Relaxed point defects in Ca3Bi2O (Pbam)

Each is one defect in a periodic cell, named by the atoms that it adds and removes. Nearby atoms may have rearranged, and its site needn't be the most stable one. Unless it was free, the lattice is the bulk crystal's, which may come from another functional.

One Ca vacancy (Bi24Ca35O12), relaxed in r2SCAN+rVV10:
71
Lattice="11.467 0 0 11.467 12.18 0 22.934 0 13.6172" pbc="T T T"
Bi 10.111 0.462 0.04
Ca 14.257 8.939 0.001
Ca 2.885 2.804 0.125
Ca 8.553 3.231 0.102
Bi 12.993 11.834 0.087
Bi 11.518 4.55 0.183
Ca 15.395 0.382 2.27
O 15.012 2.537 2.27
Ca 17.123 3.653 2.27
O 8.022 3.817 2.27
Ca 20.642 5.722 2.27
Ca 13.448 6.466 2.27
Ca 16.721 8.059 2.27
O 14.551 8.379 2.27
O 20.392 9.894 2.27
Ca 22.562 10.208 2.27
Ca 19.272 11.79 2.27
Ca 14.352 2.804 4.414
Ca 20.02 3.231 4.437
Bi 22.985 4.55 4.356
Bi 10.111 0.462 4.499
Bi 15.74 5.663 4.548
Ca 25.724 8.939 4.538
Ca 20.089 9.367 4.544
Bi 24.46 11.834 4.452
Bi 18.586 6.607 4.599
Bi 22.771 7.584 4.558
Bi 28.607 10.528 4.554
Bi 17.422 1.374 4.666
Ca 23.364 2.094 6.743
Ca 15.155 0.405 6.801
O 14.075 2.328 6.801
O 19.752 3.787 6.77
Ca 17.579 4.032 6.795
Ca 20.872 5.68 6.757
Ca 24.935 6.457 6.795
Ca 28.19 8.12 6.844
O 26.006 8.385 6.815
O 31.873 9.913 6.838
Ca 22.57 10.213 6.767
Ca 30.749 11.812 6.826
Bi 21.542 0.511 9.078
Bi 17.315 1.536 9.078
Ca 25.833 2.851 9.078
Ca 20.057 3.28 9.078
Bi 23.017 4.554 9.078
Bi 27.228 5.686 9.078
Bi 30.124 6.504 9.078
Bi 22.78 7.596 9.078
Ca 25.715 8.929 9.078
Ca 31.529 9.342 9.078
Bi 28.55 10.631 9.078
Bi 35.856 11.776 9.078
Ca 28.19 8.12 11.313
O 37.473 8.385 11.341
O 31.873 9.913 11.319
Ca 30.749 11.812 11.33
Ca 26.622 0.405 11.356
Ca 23.364 2.094 11.413
O 25.542 2.328 11.355
O 31.219 3.787 11.387
Ca 29.046 4.032 11.362
Ca 32.339 5.68 11.399
Ca 36.402 6.457 11.361
Ca 34.037 10.213 11.389
Bi 28.889 1.374 13.49
Bi 38.674 5.663 13.608
Bi 30.053 6.607 13.558
Bi 34.238 7.584 13.599
Ca 43.023 9.367 13.612
Bi 40.074 10.528 13.603
